Relaxed structures from a DFT study of Co at the Σ13 (510)[001] symmetric tilt grain boundary in fcc Cu

They can include metastable forms and reference structures, such as a clean host or a free molecule. Learned potentials proposed many of the starting structures, and made any amorphous part.

A slab (1 Co and 204 Cu atoms, net moment 2 μB), relaxed in r2SCAN with the first 36 atoms held:
205
Lattice="10.727 0 0 0 9.1162 0 0 0 36.42" pbc="T T F"
Cu 0.897 6.409 17.013
Cu 4.473 6.409 17.013
Cu 8.048 6.409 17.013
Cu 2.685 8.138 17.146
Cu 6.261 8.138 17.146
Cu 9.836 8.138 17.146
Cu 0.897 0.931 17.391
Cu 4.473 0.931 17.391
Cu 8.048 0.931 17.391
Cu 2.685 2.721 17.74
Cu 6.261 2.721 17.74
Cu 9.836 2.721 17.74
Cu 2.685 0.624 18.911
Cu 6.261 0.624 18.911
Cu 9.836 0.624 18.911
Cu 0.897 4.307 18.859
Cu 4.473 4.307 18.859
Cu 8.048 4.307 18.859
Cu 2.685 6.146 18.915
Cu 6.261 6.146 18.915
Cu 9.836 6.146 18.915
Cu 0.897 7.982 18.912
Cu 4.473 7.982 18.912
Cu 8.048 7.982 18.912
Cu 2.685 2.747 20.052
Cu 6.261 2.747 20.052
Cu 9.836 2.747 20.052
Cu 0.897 0.942 20.418
Cu 4.473 0.942 20.418
Cu 8.048 0.942 20.418
Cu 2.685 8.139 20.676
Cu 6.261 8.139 20.676
Cu 9.836 8.139 20.676
Cu 0.897 6.412 20.809
Cu 4.473 6.412 20.809
Cu 8.048 6.412 20.809
Cu 0.903 8.667 6.487
Cu 4.478 8.667 6.487
Cu 8.054 8.667 6.487
Cu 2.691 1.253 6.798
Cu 6.267 1.253 6.797
Cu 9.842 1.253 6.797
Cu 0.903 2.987 7.113
Cu 4.479 2.986 7.112
Cu 8.054 2.986 7.112
Cu 2.691 4.727 7.43
Cu 6.267 4.727 7.43
Cu 9.842 4.727 7.43
Cu 0.903 6.477 7.716
Cu 4.478 6.476 7.715
Cu 8.054 6.476 7.715
Cu 2.69 8.204 8.065
Cu 6.266 8.204 8.065
Cu 9.842 8.204 8.065
Cu 0.903 0.898 8.486
Cu 4.479 0.899 8.486
Cu 8.054 0.899 8.486
Cu 2.691 2.661 8.823
Cu 6.267 2.661 8.823
Cu 9.842 2.661 8.823
Cu 0.904 4.413 9.139
Cu 4.479 4.413 9.139
Cu 8.055 4.413 9.139
Cu 2.692 6.15 9.475
Cu 6.267 6.15 9.475
Cu 9.843 6.15 9.475
Cu 0.904 7.896 9.841
Cu 4.479 7.896 9.841
Cu 8.055 7.896 9.841
Cu 2.692 0.538 10.216
Cu 6.267 0.538 10.216
Cu 9.843 0.538 10.216
Cu 0.903 2.304 10.576
Cu 4.479 2.303 10.576
Cu 8.055 2.304 10.575
Cu 2.692 4.048 10.915
Cu 6.268 4.048 10.915
Cu 9.843 4.048 10.915
Cu 0.903 5.785 11.242
Cu 4.479 5.785 11.241
Cu 8.055 5.785 11.241
Cu 2.691 7.535 11.583
Cu 6.267 7.535 11.583
Cu 9.842 7.535 11.583
Cu 0.902 0.185 11.957
Cu 4.478 0.185 11.957
Cu 8.053 0.185 11.957
Cu 2.689 1.948 12.334
Cu 6.265 1.948 12.334
Cu 9.84 1.948 12.334
Cu 0.901 3.702 12.685
Cu 4.477 3.702 12.685
Cu 8.052 3.702 12.685
Cu 2.689 5.444 13.007
Cu 6.265 5.443 13.008
Cu 9.84 5.444 13.008
Cu 0.9 7.179 13.334
Cu 4.476 7.179 13.334
Cu 8.052 7.178 13.334
Cu 2.688 8.923 13.688
Cu 6.263 8.923 13.688
Cu 9.839 8.923 13.688
Cu 0.899 1.592 14.066
Cu 4.476 1.591 14.066
Cu 8.051 1.591 14.066
Cu 2.687 3.385 14.447
Cu 6.263 3.385 14.448
Cu 9.839 3.385 14.448
Cu 0.899 5.127 14.8
Cu 4.475 5.127 14.8
Cu 8.051 5.127 14.801
Cu 2.687 6.803 15.112
Cu 6.262 6.802 15.112
Cu 9.838 6.802 15.112
Cu 0.898 8.531 15.427
Cu 4.474 8.531 15.426
Cu 8.05 8.531 15.427
Cu 2.686 1.22 15.745
Cu 6.262 1.22 15.745
Cu 9.837 1.22 15.745
Cu 0.898 3.086 16.152
Cu 4.473 3.086 16.152
Cu 8.049 3.085 16.151
Cu 2.684 4.819 16.666
Cu 6.26 4.819 16.667
Cu 9.836 4.819 16.667
Cu 2.684 4.825 21.167
Cu 6.26 4.825 21.164
Cu 9.836 4.825 21.164
Cu 0.899 3.094 21.658
Cu 4.472 3.095 21.657
Cu 8.049 3.093 21.657
Cu 2.685 1.238 22.055
Cu 6.26 1.238 22.055
Cu 9.837 1.238 22.054
Cu 0.898 8.543 22.382
Cu 4.473 8.543 22.382
Cu 8.049 8.542 22.382
Cu 2.685 6.809 22.713
Cu 6.26 6.807 22.712
Cu 9.837 6.807 22.712
Cu 0.898 5.129 23.024
Cu 4.472 5.13 23.024
Cu 8.048 5.13 23.021
Cu 2.686 3.391 23.372
Cu 6.261 3.391 23.364
Cu 9.838 3.392 23.364
Cu 0.9 1.604 23.742
Cu 4.473 1.604 23.741
Cu 8.049 1.602 23.74
Cu 2.687 8.939 24.114
Cu 6.262 8.939 24.111
Cu 9.838 8.939 24.111
Cu 0.898 7.188 24.478
Cu 4.476 7.189 24.478
Cu 8.051 7.187 24.476
Cu 2.687 5.444 24.822
Cu 6.264 5.441 24.82
Cu 9.838 5.442 24.82
Cu 0.898 3.706 25.145
Cu 4.477 3.705 25.144
Cu 8.051 3.704 25.137
Cu 2.688 1.963 25.488
Cu 6.264 1.964 25.477
Cu 9.84 1.964 25.476
Cu 0.9 0.207 25.844
Cu 4.476 0.208 25.845
Cu 8.052 0.204 25.845
Cu 6.267 7.548 26.215
Cu 9.837 7.548 26.215
Cu 2.689 7.553 26.214
Cu 0.893 5.792 26.578
Cu 4.484 5.791 26.578
Cu 8.052 5.792 26.576
Cu 2.688 4.049 26.926
Cu 6.267 4.053 26.928
Cu 9.836 4.053 26.928
Cu 0.903 2.322 27.261
Cu 4.474 2.322 27.262
Cu 8.052 2.321 27.252
Cu 2.688 0.571 27.597
Cu 6.264 0.568 27.581
Cu 9.839 0.568 27.582
Cu 0.892 7.924 27.937
Cu 4.484 7.924 27.937
Cu 8.052 7.916 27.936
Cu 2.687 6.159 28.294
Cu 6.269 6.111 28.356
Cu 9.833 6.111 28.356
Cu 0.855 4.364 28.715
Cu 4.519 4.365 28.714
Cu 8.051 4.382 28.696
Cu 2.688 2.633 29.029
Cu 6.279 2.624 28.974
Cu 9.823 2.623 28.974
Cu 0.898 0.896 29.299
Cu 4.478 0.896 29.299
Cu 8.051 0.893 29.292
Cu 2.688 8.274 29.637
Cu 6.262 8.28 29.619
Cu 9.841 8.281 29.619
Cu 8.051 6.579 29.94
Cu 0.894 6.551 29.958
Cu 4.481 6.551 29.958
Co 2.686 4.815 30.262

A slab (1 Co and 203 Cu atoms, net moment 2 μB), relaxed in r2SCAN with the first 36 atoms held:
204
Lattice="10.727 0 0 0 9.1162 0 0 0 36.42" pbc="T T F"
Cu 0.897 6.409 17.013
Cu 4.473 6.409 17.013
Cu 8.048 6.409 17.013
Cu 2.685 8.138 17.146
Cu 6.261 8.138 17.146
Cu 9.836 8.138 17.146
Cu 0.897 0.931 17.391
Cu 4.473 0.931 17.391
Cu 8.048 0.931 17.391
Cu 2.685 2.721 17.74
Cu 6.261 2.721 17.74
Cu 9.836 2.721 17.74
Cu 2.685 0.624 18.911
Cu 6.261 0.624 18.911
Cu 9.836 0.624 18.911
Cu 0.897 4.307 18.859
Cu 4.473 4.307 18.859
Cu 8.048 4.307 18.859
Cu 2.685 6.146 18.915
Cu 6.261 6.146 18.915
Cu 9.836 6.146 18.915
Cu 0.897 7.982 18.912
Cu 4.473 7.982 18.912
Cu 8.048 7.982 18.912
Cu 2.685 2.747 20.052
Cu 6.261 2.747 20.052
Cu 9.836 2.747 20.052
Cu 0.897 0.942 20.418
Cu 4.473 0.942 20.418
Cu 8.048 0.942 20.418
Cu 2.685 8.139 20.676
Cu 6.261 8.139 20.676
Cu 9.836 8.139 20.676
Cu 0.897 6.412 20.809
Cu 4.473 6.412 20.809
Cu 8.048 6.412 20.809
Cu 0.905 8.659 6.479
Cu 4.476 8.66 6.479
Cu 8.054 8.67 6.484
Co 2.69 1.266 6.774
Cu 6.257 1.252 6.795
Cu 9.851 1.252 6.795
Cu 0.898 2.992 7.109
Cu 4.483 2.991 7.109
Cu 8.055 2.984 7.111
Cu 2.691 4.718 7.426
Cu 6.27 4.731 7.431
Cu 9.839 4.731 7.431
Cu 0.906 6.474 7.715
Cu 4.476 6.474 7.715
Cu 8.054 6.482 7.714
Cu 2.69 8.204 8.067
Cu 6.265 8.205 8.064
Cu 9.842 8.204 8.064
Cu 0.905 0.896 8.49
Cu 4.477 0.896 8.49
Cu 8.055 0.899 8.482
Cu 2.691 2.66 8.829
Cu 6.268 2.66 8.822
Cu 9.841 2.66 8.822
Cu 0.903 4.413 9.14
Cu 4.48 4.413 9.14
Cu 8.055 4.413 9.138
Cu 2.692 6.147 9.475
Cu 6.267 6.151 9.473
Cu 9.843 6.151 9.473
Cu 0.902 7.893 9.844
Cu 4.481 7.893 9.844
Cu 8.055 7.897 9.842
Cu 2.692 0.538 10.214
Cu 6.269 0.537 10.216
Cu 9.841 0.537 10.217
Cu 0.901 2.303 10.578
Cu 4.481 2.303 10.578
Cu 8.055 2.302 10.575
Cu 2.692 4.047 10.918
Cu 6.268 4.047 10.914
Cu 9.842 4.047 10.914
Cu 0.903 5.784 11.242
Cu 4.479 5.784 11.242
Cu 8.055 5.785 11.24
Cu 2.691 7.534 11.583
Cu 6.267 7.534 11.584
Cu 9.842 7.534 11.584
Cu 0.902 0.184 11.958
Cu 4.477 0.184 11.958
Cu 8.053 0.184 11.96
Cu 2.689 1.946 12.334
Cu 6.266 1.947 12.334
Cu 9.84 1.947 12.335
Cu 0.901 3.702 12.686
Cu 4.477 3.702 12.686
Cu 8.053 3.701 12.685
Cu 2.689 5.443 13.009
Cu 6.265 5.443 13.008
Cu 9.84 5.443 13.008
Cu 0.901 7.178 13.334
Cu 4.476 7.178 13.334
Cu 8.052 7.178 13.334
Cu 2.688 8.922 13.688
Cu 6.263 8.922 13.689
Cu 9.839 8.922 13.689
Cu 0.9 1.591 14.067
Cu 4.476 1.591 14.066
Cu 8.051 1.591 14.066
Cu 2.688 3.384 14.448
Cu 6.263 3.384 14.448
Cu 9.839 3.384 14.448
Cu 0.899 5.127 14.8
Cu 4.475 5.127 14.801
Cu 8.051 5.127 14.8
Cu 2.687 6.802 15.113
Cu 6.263 6.802 15.112
Cu 9.838 6.802 15.112
Cu 0.899 8.531 15.427
Cu 4.474 8.53 15.427
Cu 8.05 8.531 15.427
Cu 2.686 1.22 15.746
Cu 6.262 1.22 15.745
Cu 9.837 1.22 15.746
Cu 0.898 3.086 16.152
Cu 4.474 3.086 16.152
Cu 8.049 3.086 16.152
Cu 2.685 4.819 16.667
Cu 6.26 4.819 16.667
Cu 9.836 4.819 16.667
Cu 2.685 4.825 21.164
Cu 6.26 4.825 21.164
Cu 9.836 4.826 21.164
Cu 0.898 3.093 21.658
Cu 4.473 3.093 21.658
Cu 8.049 3.093 21.658
Cu 2.685 1.238 22.054
Cu 6.261 1.238 22.055
Cu 9.836 1.238 22.054
Cu 0.898 8.541 22.383
Cu 4.474 8.541 22.383
Cu 8.049 8.541 22.383
Cu 2.685 6.807 22.714
Cu 6.261 6.807 22.714
Cu 9.836 6.807 22.714
Cu 0.897 5.13 23.021
Cu 4.473 5.13 23.021
Cu 8.048 5.13 23.021
Cu 2.686 3.393 23.365
Cu 6.261 3.393 23.365
Cu 9.837 3.393 23.365
Cu 0.898 1.602 23.741
Cu 4.474 1.602 23.741
Cu 8.05 1.602 23.741
Cu 2.687 8.938 24.112
Cu 6.263 8.938 24.113
Cu 9.838 8.938 24.112
Cu 0.899 7.186 24.48
Cu 4.475 7.186 24.48
Cu 8.051 7.186 24.48
Cu 2.688 5.442 24.822
Cu 6.263 5.442 24.822
Cu 9.839 5.442 24.822
Cu 0.9 3.708 25.139
Cu 4.476 3.707 25.139
Cu 8.052 3.708 25.139
Cu 2.688 1.966 25.476
Cu 6.264 1.966 25.476
Cu 9.84 1.967 25.476
Cu 0.9 0.204 25.845
Cu 4.476 0.204 25.846
Cu 8.052 0.204 25.846
Cu 2.689 7.545 26.219
Cu 6.265 7.545 26.219
Cu 9.84 7.545 26.219
Cu 0.9 5.792 26.582
Cu 4.476 5.792 26.582
Cu 8.052 5.792 26.582
Cu 2.688 4.057 26.928
Cu 6.264 4.057 26.928
Cu 9.839 4.057 26.928
Cu 0.901 2.326 27.253
Cu 4.476 2.326 27.253
Cu 8.052 2.326 27.253
Cu 2.688 0.57 27.579
Cu 6.263 0.57 27.579
Cu 9.839 0.571 27.579
Cu 0.9 7.916 27.934
Cu 4.476 7.916 27.934
Cu 8.051 7.916 27.934
Cu 2.687 6.1 28.363
Cu 6.262 6.1 28.363
Cu 9.838 6.1 28.363
Cu 0.9 4.377 28.7
Cu 4.475 4.377 28.7
Cu 8.051 4.377 28.7
Cu 2.688 2.635 28.969
Cu 6.264 2.635 28.969
Cu 9.839 2.635 28.969
Cu 0.9 0.898 29.286
Cu 4.476 0.898 29.286
Cu 8.051 0.898 29.286
Cu 2.688 8.278 29.613
Cu 6.263 8.278 29.613
Cu 9.839 8.278 29.612
Cu 0.899 6.572 29.936
Cu 4.475 6.572 29.936
Cu 8.051 6.572 29.936

A slab (1 Co and 203 Cu atoms, net moment 2 μB), relaxed in r2SCAN with the first 36 atoms held:
204
Lattice="10.727 0 0 0 9.1162 0 0 0 36.42" pbc="T T F"
Cu 0.897 6.409 17.013
Cu 4.473 6.409 17.013
Cu 8.048 6.409 17.013
Cu 2.685 8.138 17.146
Cu 6.261 8.138 17.146
Cu 9.836 8.138 17.146
Cu 0.897 0.931 17.391
Cu 4.473 0.931 17.391
Cu 8.048 0.931 17.391
Cu 2.685 2.721 17.74
Cu 6.261 2.721 17.74
Cu 9.836 2.721 17.74
Cu 2.685 0.624 18.911
Cu 6.261 0.624 18.911
Cu 9.836 0.624 18.911
Cu 0.897 4.307 18.859
Cu 4.473 4.307 18.859
Cu 8.048 4.307 18.859
Cu 2.685 6.146 18.915
Cu 6.261 6.146 18.915
Cu 9.836 6.146 18.915
Cu 0.897 7.982 18.912
Cu 4.473 7.982 18.912
Cu 8.048 7.982 18.912
Cu 2.685 2.747 20.052
Cu 6.261 2.747 20.052
Cu 9.836 2.747 20.052
Cu 0.897 0.942 20.418
Cu 4.473 0.942 20.418
Cu 8.048 0.942 20.418
Cu 2.685 8.139 20.676
Cu 6.261 8.139 20.676
Cu 9.836 8.139 20.676
Cu 0.897 6.412 20.809
Cu 4.473 6.412 20.809
Cu 8.048 6.412 20.809
Cu 0.903 8.697 6.482
Cu 4.478 8.668 6.488
Cu 8.054 8.669 6.488
Cu 6.266 1.247 6.799
Cu 2.696 1.265 6.8
Cu 9.836 1.265 6.8
Cu 0.903 2.995 7.114
Cu 4.489 2.984 7.114
Cu 8.044 2.983 7.114
Cu 2.697 4.716 7.425
Cu 6.267 4.733 7.431
Cu 9.835 4.715 7.425
Co 0.901 6.458 7.681
Cu 4.469 6.476 7.714
Cu 8.063 6.476 7.714
Cu 2.687 8.21 8.062
Cu 6.266 8.199 8.063
Cu 9.844 8.21 8.061
Cu 0.903 0.906 8.489
Cu 4.48 0.899 8.49
Cu 8.052 0.899 8.49
Cu 2.694 2.661 8.828
Cu 6.266 2.663 8.827
Cu 9.839 2.66 8.828
Cu 0.903 4.407 9.149
Cu 4.48 4.415 9.141
Cu 8.054 4.415 9.141
Cu 2.686 6.149 9.473
Cu 9.847 6.148 9.473
Cu 6.267 6.152 9.474
Cu 0.903 7.898 9.835
Cu 4.477 7.895 9.84
Cu 8.056 7.895 9.84
Cu 2.692 0.54 10.218
Cu 6.267 0.537 10.217
Cu 9.842 0.539 10.218
Cu 0.903 2.301 10.581
Cu 4.48 2.304 10.579
Cu 8.053 2.304 10.579
Cu 2.693 4.047 10.919
Cu 9.841 4.047 10.919
Cu 6.267 4.05 10.917
Cu 0.903 5.787 11.241
Cu 4.478 5.786 11.242
Cu 8.055 5.786 11.242
Cu 2.69 7.535 11.584
Cu 6.266 7.534 11.583
Cu 9.842 7.535 11.584
Cu 0.902 0.183 11.959
Cu 4.477 0.183 11.957
Cu 8.054 0.184 11.957
Cu 2.69 1.948 12.336
Cu 6.265 1.947 12.336
Cu 9.84 1.948 12.337
Cu 0.901 3.703 12.686
Cu 4.477 3.703 12.688
Cu 8.052 3.703 12.687
Cu 2.688 5.444 13.009
Cu 6.264 5.444 13.01
Cu 9.84 5.444 13.009
Cu 0.9 7.178 13.335
Cu 4.476 7.178 13.334
Cu 8.052 7.178 13.335
Cu 2.687 8.922 13.688
Cu 6.263 8.922 13.688
Cu 9.839 8.922 13.688
Cu 0.9 1.592 14.067
Cu 4.475 1.591 14.067
Cu 8.051 1.591 14.067
Cu 2.688 3.385 14.449
Cu 6.263 3.385 14.449
Cu 9.839 3.385 14.449
Cu 0.899 5.127 14.801
Cu 4.474 5.127 14.801
Cu 8.051 5.128 14.801
Cu 2.687 6.803 15.113
Cu 6.262 6.803 15.113
Cu 9.838 6.803 15.113
Cu 0.898 8.531 15.427
Cu 4.474 8.531 15.427
Cu 8.05 8.531 15.427
Cu 2.686 1.22 15.746
Cu 6.262 1.22 15.745
Cu 9.837 1.22 15.746
Cu 0.898 3.086 16.152
Cu 4.474 3.086 16.152
Cu 8.049 3.086 16.152
Cu 2.684 4.819 16.668
Cu 6.26 4.819 16.666
Cu 9.836 4.819 16.667
Cu 2.685 4.826 21.164
Cu 6.26 4.825 21.164
Cu 9.836 4.826 21.164
Cu 0.898 3.093 21.658
Cu 4.474 3.093 21.658
Cu 8.049 3.093 21.658
Cu 2.685 1.238 22.054
Cu 6.261 1.238 22.055
Cu 9.836 1.238 22.054
Cu 0.898 8.541 22.383
Cu 4.474 8.541 22.383
Cu 8.049 8.541 22.383
Cu 2.685 6.807 22.714
Cu 6.261 6.807 22.714
Cu 9.836 6.807 22.714
Cu 0.897 5.131 23.021
Cu 4.473 5.131 23.021
Cu 8.048 5.131 23.021
Cu 2.686 3.393 23.365
Cu 6.261 3.393 23.365
Cu 9.837 3.393 23.365
Cu 0.898 1.602 23.741
Cu 4.474 1.602 23.741
Cu 8.05 1.602 23.741
Cu 2.687 8.938 24.112
Cu 6.263 8.938 24.113
Cu 9.838 8.938 24.112
Cu 0.899 7.186 24.48
Cu 4.475 7.186 24.48
Cu 8.051 7.186 24.48
Cu 2.688 5.442 24.822
Cu 6.263 5.442 24.822
Cu 9.839 5.442 24.822
Cu 0.9 3.708 25.139
Cu 4.476 3.708 25.14
Cu 8.052 3.708 25.14
Cu 2.689 1.967 25.476
Cu 6.264 1.967 25.477
Cu 9.84 1.967 25.477
Cu 0.9 0.204 25.846
Cu 4.476 0.204 25.846
Cu 8.052 0.204 25.846
Cu 2.689 7.546 26.219
Cu 6.265 7.545 26.219
Cu 9.84 7.546 26.219
Cu 0.9 5.792 26.582
Cu 4.476 5.792 26.582
Cu 8.052 5.792 26.583
Cu 2.688 4.058 26.928
Cu 6.264 4.058 26.928
Cu 9.84 4.058 26.928
Cu 0.901 2.326 27.253
Cu 4.476 2.326 27.253
Cu 8.052 2.326 27.253
Cu 2.688 0.571 27.579
Cu 6.263 0.571 27.579
Cu 9.839 0.571 27.579
Cu 0.9 7.916 27.934
Cu 4.476 7.916 27.935
Cu 8.051 7.916 27.935
Cu 2.687 6.101 28.363
Cu 6.263 6.101 28.363
Cu 9.838 6.101 28.363
Cu 0.9 4.378 28.7
Cu 4.475 4.377 28.7
Cu 8.051 4.377 28.7
Cu 2.688 2.635 28.969
Cu 6.264 2.635 28.969
Cu 9.839 2.635 28.969
Cu 0.9 0.899 29.286
Cu 4.476 0.899 29.286
Cu 8.051 0.899 29.286
Cu 2.688 8.279 29.613
Cu 6.263 8.279 29.613
Cu 9.839 8.279 29.613
Cu 0.9 6.572 29.936
Cu 4.475 6.572 29.937
Cu 8.051 6.572 29.937

A slab (1 Co and 203 Cu atoms, net moment 2 μB), relaxed in r2SCAN with the first 36 atoms held:
204
Lattice="10.727 0 0 0 9.1162 0 0 0 36.42" pbc="T T F"
Cu 0.897 6.409 17.013
Cu 4.473 6.409 17.013
Cu 8.048 6.409 17.013
Cu 2.685 8.138 17.146
Cu 6.261 8.138 17.146
Cu 9.836 8.138 17.146
Cu 0.897 0.931 17.391
Cu 4.473 0.931 17.391
Cu 8.048 0.931 17.391
Cu 2.685 2.721 17.74
Cu 6.261 2.721 17.74
Cu 9.836 2.721 17.74
Cu 2.685 0.624 18.911
Cu 6.261 0.624 18.911
Cu 9.836 0.624 18.911
Cu 0.897 4.307 18.859
Cu 4.473 4.307 18.859
Cu 8.048 4.307 18.859
Cu 2.685 6.146 18.915
Cu 6.261 6.146 18.915
Cu 9.836 6.146 18.915
Cu 0.897 7.982 18.912
Cu 4.473 7.982 18.912
Cu 8.048 7.982 18.912
Cu 2.685 2.747 20.052
Cu 6.261 2.747 20.052
Cu 9.836 2.747 20.052
Cu 0.897 0.942 20.418
Cu 4.473 0.942 20.418
Cu 8.048 0.942 20.418
Cu 2.685 8.139 20.676
Cu 6.261 8.139 20.676
Cu 9.836 8.139 20.676
Cu 0.897 6.412 20.809
Cu 4.473 6.412 20.809
Cu 8.048 6.412 20.809
Cu 0.903 8.678 6.486
Cu 4.485 8.662 6.486
Cu 8.047 8.662 6.487
Cu 2.699 1.249 6.792
Cu 9.833 1.248 6.792
Cu 6.266 1.257 6.796
Co 0.902 2.983 7.083
Cu 4.471 2.989 7.11
Cu 8.061 2.989 7.11
Cu 2.691 4.732 7.425
Cu 6.266 4.726 7.429
Cu 9.841 4.732 7.426
Cu 0.903 6.472 7.71
Cu 4.481 6.477 7.717
Cu 8.05 6.477 7.717
Cu 2.691 8.201 8.063
Cu 6.266 8.207 8.07
Cu 9.841 8.2 8.063
Cu 0.903 0.896 8.489
Cu 4.48 0.899 8.486
Cu 8.052 0.899 8.486
Cu 2.689 2.659 8.825
Cu 6.266 2.662 8.82
Cu 9.844 2.659 8.825
Cu 0.904 4.41 9.141
Cu 4.479 4.412 9.139
Cu 8.055 4.412 9.139
Cu 6.267 6.149 9.475
Cu 9.843 6.15 9.475
Cu 2.691 6.15 9.475
Cu 0.904 7.893 9.841
Cu 4.479 7.896 9.842
Cu 8.055 7.896 9.842
Cu 2.693 0.536 10.217
Cu 6.267 0.539 10.217
Cu 9.841 0.536 10.217
Cu 0.903 2.302 10.574
Cu 4.48 2.303 10.577
Cu 8.053 2.303 10.577
Cu 2.692 4.047 10.916
Cu 6.267 4.046 10.915
Cu 9.842 4.048 10.916
Cu 0.903 5.784 11.243
Cu 4.479 5.784 11.241
Cu 8.055 5.784 11.241
Cu 2.69 7.534 11.584
Cu 6.266 7.534 11.583
Cu 9.843 7.534 11.584
Cu 0.902 0.184 11.957
Cu 4.477 0.185 11.958
Cu 8.053 0.184 11.958
Cu 2.689 1.947 12.334
Cu 6.265 1.947 12.336
Cu 9.841 1.947 12.334
Cu 0.901 3.701 12.685
Cu 4.477 3.701 12.686
Cu 8.052 3.701 12.686
Cu 2.689 5.443 13.008
Cu 6.264 5.443 13.008
Cu 9.84 5.443 13.008
Cu 0.9 7.178 13.335
Cu 4.476 7.178 13.334
Cu 8.052 7.178 13.334
Cu 2.688 8.922 13.688
Cu 6.263 8.922 13.688
Cu 9.839 8.922 13.688
Cu 0.899 1.591 14.067
Cu 4.475 1.591 14.067
Cu 8.052 1.591 14.067
Cu 2.687 3.384 14.448
Cu 6.263 3.384 14.448
Cu 9.839 3.384 14.448
Cu 0.899 5.127 14.8
Cu 4.475 5.127 14.801
Cu 8.05 5.127 14.8
Cu 2.686 6.802 15.112
Cu 6.262 6.802 15.112
Cu 9.838 6.802 15.112
Cu 0.898 8.531 15.427
Cu 4.474 8.53 15.427
Cu 8.05 8.531 15.427
Cu 2.686 1.22 15.746
Cu 6.262 1.22 15.745
Cu 9.837 1.22 15.746
Cu 0.898 3.086 16.152
Cu 4.474 3.086 16.152
Cu 8.049 3.086 16.151
Cu 2.685 4.819 16.667
Cu 6.26 4.819 16.667
Cu 9.836 4.819 16.667
Cu 2.685 4.826 21.164
Cu 6.26 4.825 21.164
Cu 9.836 4.826 21.164
Cu 0.898 3.093 21.658
Cu 4.473 3.093 21.658
Cu 8.049 3.093 21.658
Cu 2.685 1.238 22.054
Cu 6.261 1.238 22.055
Cu 9.836 1.238 22.054
Cu 0.898 8.541 22.383
Cu 4.473 8.541 22.383
Cu 8.049 8.541 22.383
Cu 2.685 6.807 22.714
Cu 6.261 6.807 22.714
Cu 9.836 6.807 22.714
Cu 0.897 5.13 23.021
Cu 4.473 5.13 23.021
Cu 8.048 5.131 23.021
Cu 2.686 3.393 23.365
Cu 6.261 3.393 23.365
Cu 9.837 3.393 23.365
Cu 0.898 1.601 23.741
Cu 4.474 1.602 23.741
Cu 8.05 1.602 23.741
Cu 2.687 8.938 24.112
Cu 6.263 8.938 24.113
Cu 9.838 8.938 24.112
Cu 0.899 7.186 24.48
Cu 4.475 7.186 24.48
Cu 8.051 7.186 24.48
Cu 2.688 5.442 24.822
Cu 6.263 5.442 24.822
Cu 9.839 5.442 24.822
Cu 0.9 3.707 25.139
Cu 4.476 3.708 25.139
Cu 8.052 3.708 25.139
Cu 2.689 1.967 25.476
Cu 6.264 1.967 25.477
Cu 9.84 1.967 25.476
Cu 0.9 0.204 25.846
Cu 4.476 0.204 25.846
Cu 8.052 0.204 25.846
Cu 2.689 7.545 26.219
Cu 6.265 7.545 26.219
Cu 9.841 7.545 26.219
Cu 0.901 5.792 26.582
Cu 4.476 5.792 26.582
Cu 8.052 5.792 26.582
Cu 2.688 4.058 26.928
Cu 6.264 4.058 26.928
Cu 9.84 4.058 26.928
Cu 0.901 2.326 27.253
Cu 4.476 2.326 27.253
Cu 8.052 2.326 27.253
Cu 2.688 0.571 27.579
Cu 6.264 0.571 27.579
Cu 9.839 0.571 27.579
Cu 0.9 7.916 27.934
Cu 4.476 7.916 27.934
Cu 8.052 7.916 27.934
Cu 2.687 6.101 28.363
Cu 6.263 6.1 28.363
Cu 9.838 6.1 28.363
Cu 0.9 4.377 28.7
Cu 4.475 4.377 28.7
Cu 8.051 4.377 28.7
Cu 2.688 2.635 28.969
Cu 6.264 2.635 28.969
Cu 9.839 2.635 28.969
Cu 0.9 0.898 29.286
Cu 4.476 0.898 29.286
Cu 8.051 0.898 29.286
Cu 2.688 8.279 29.613
Cu 6.263 8.278 29.613
Cu 9.839 8.279 29.613
Cu 0.9 6.572 29.937
Cu 4.475 6.572 29.936
Cu 8.051 6.572 29.936
